Relaxed point defects in MgSiO3 (R-3)

Each is one defect in a periodic cell, named by the atoms that it adds and removes. Nearby atoms may have rearranged, and its site needn't be the most stable one. Unless it was free, the lattice is the bulk crystal's, which may come from another functional.

One Si vacancy (Mg26O78Si25), relaxed in r2SCAN:
129
Lattice="-2.3654 9.5597 4.5207 9.4616 -2.7313 4.5207 7.0962 6.8283 -4.5207" pbc="T T T"
Mg 7.092 6.846 -2.288
Mg 7.082 4.135 -1.886
Mg 4.732 8.195 -1.924
Mg 9.466 8.189 -1.907
O 8.715 6.614 -1.168
O 6.057 5.572 -1.066
O 6.451 8.326 -1.128
O 4.006 3.948 -1.028
O 8.855 4.049 -0.986
O 11.071 5.611 -0.991
O 3.775 6.676 -1.031
O 8.619 9.75 -1.001
O 6.166 10.869 -0.978
Si 4.648 5.322 -0.342
Si 9.488 5.543 -0.239
Si 7.04 9.54 -0.241
Si 2.344 1.338 -0.115
Si 14.22 5.46 -0.12
Si 4.72 13.674 -0.103
Si 4.71 2.682 0.127
Si 9.437 2.758 0.115
Si 11.865 6.819 0.112
Si 2.381 6.86 0.1
Si 4.734 10.948 0.119
Si 9.451 10.885 0.121
O 2.985 0.032 0.954
O 0.931 1.494 0.992
O 5.654 1.505 1.009
O 10.366 1.529 0.994
O 3.216 2.531 1.012
O 7.92 2.545 0.994
O 12.659 2.547 0.989
O 0.607 4.148 0.99
O 5.308 4.18 0.962
O 9.977 4.191 1.011
O 14.804 4.152 0.991
O 12.779 5.618 1.005
O 3.449 5.691 0.992
O 0.884 6.637 1.002
O 10.349 6.641 0.975
O 15.043 6.664 0.956
O 7.118 6.857 1.005
O 2.984 8.25 0.987
O 12.446 8.247 0.995
O 5.664 9.685 0.983
O 10.404 9.693 1.004
O 3.216 10.729 1.008
O 7.94 10.651 1.003
O 5.304 12.338 1.021
O 10.049 12.315 0.983
O 3.266 13.794 0.98
O 8.018 13.784 0.989
O 5.553 14.834 1
O 8.049 5.741 1.12
O 7.757 8.165 1.108
Mg 4.725 -0.026 1.913
Mg 2.372 4.099 1.887
Mg 7.081 4.103 1.886
Mg 11.806 4.116 1.86
Mg 9.557 8.177 1.935
Mg 14.217 8.196 1.912
Mg 2.352 12.287 1.896
Mg 7.082 12.275 1.892
Mg 4.681 8.31 1.974
Mg 7.102 1.366 2.625
Mg 11.743 1.351 2.568
Mg 0.011 5.491 2.612
Mg 9.491 5.47 2.635
Mg 2.319 9.558 2.626
Mg 7.112 9.574 2.618
Mg 11.849 9.583 2.623
Mg 9.478 13.625 2.603
Mg 4.683 5.382 2.689
O 8.622 -1.171 3.5
O 10.896 -0.162 3.517
O 6.196 -0.148 3.518
O 4.171 1.308 3.515
O 8.89 1.33 3.506
O 6.256 2.938 3.508
O 10.997 2.932 3.531
O 3.791 3.904 3.522
O 8.543 3.958 3.522
O 1.787 5.397 3.506
O 6.496 5.431 3.485
O 11.248 5.436 3.525
O -0.857 7.024 3.525
O 3.892 7.015 3.497
O 8.629 7.025 3.532
O 13.346 7.045 3.518
O 1.434 8.017 3.505
O 6.154 8.046 3.485
O 10.909 8.064 3.53
O -0.595 9.5 3.502
O 4.111 9.516 3.526
O 8.871 9.518 3.525
O 13.593 9.529 3.533
O 1.508 11.088 3.536
O 6.228 11.119 3.52
O 10.966 11.129 3.512
O 3.772 12.143 3.528
O 8.516 12.149 3.521
O 13.257 12.14 3.509
O 11.245 13.612 3.514
Si 4.743 2.706 4.403
Si 9.471 2.725 4.396
Si 2.35 6.815 4.389
Si 7.097 6.832 4.387
Si 11.843 6.854 4.399
Si 4.718 10.932 4.399
Si 9.459 10.937 4.388
Si 9.474 -0.023 4.645
Si 7.104 4.094 4.63
Si 4.723 8.188 4.646
Si 9.455 8.202 4.648
Si 11.838 12.311 4.647
Si -0.028 8.191 4.652
O 8.038 2.888 5.514
O 5.583 3.91 5.501
O 7.681 5.511 5.495
O 5.656 6.973 5.495
O 10.392 6.978 5.519
O 3.212 7.979 5.503
O 7.928 8.004 5.508
O 5.315 9.602 5.504
O 10.037 9.609 5.52
Mg 4.733 5.461 6.428
Mg 9.45 5.462 6.426
Mg 7.076 9.551 6.426
Mg 7.092 6.823 7.151
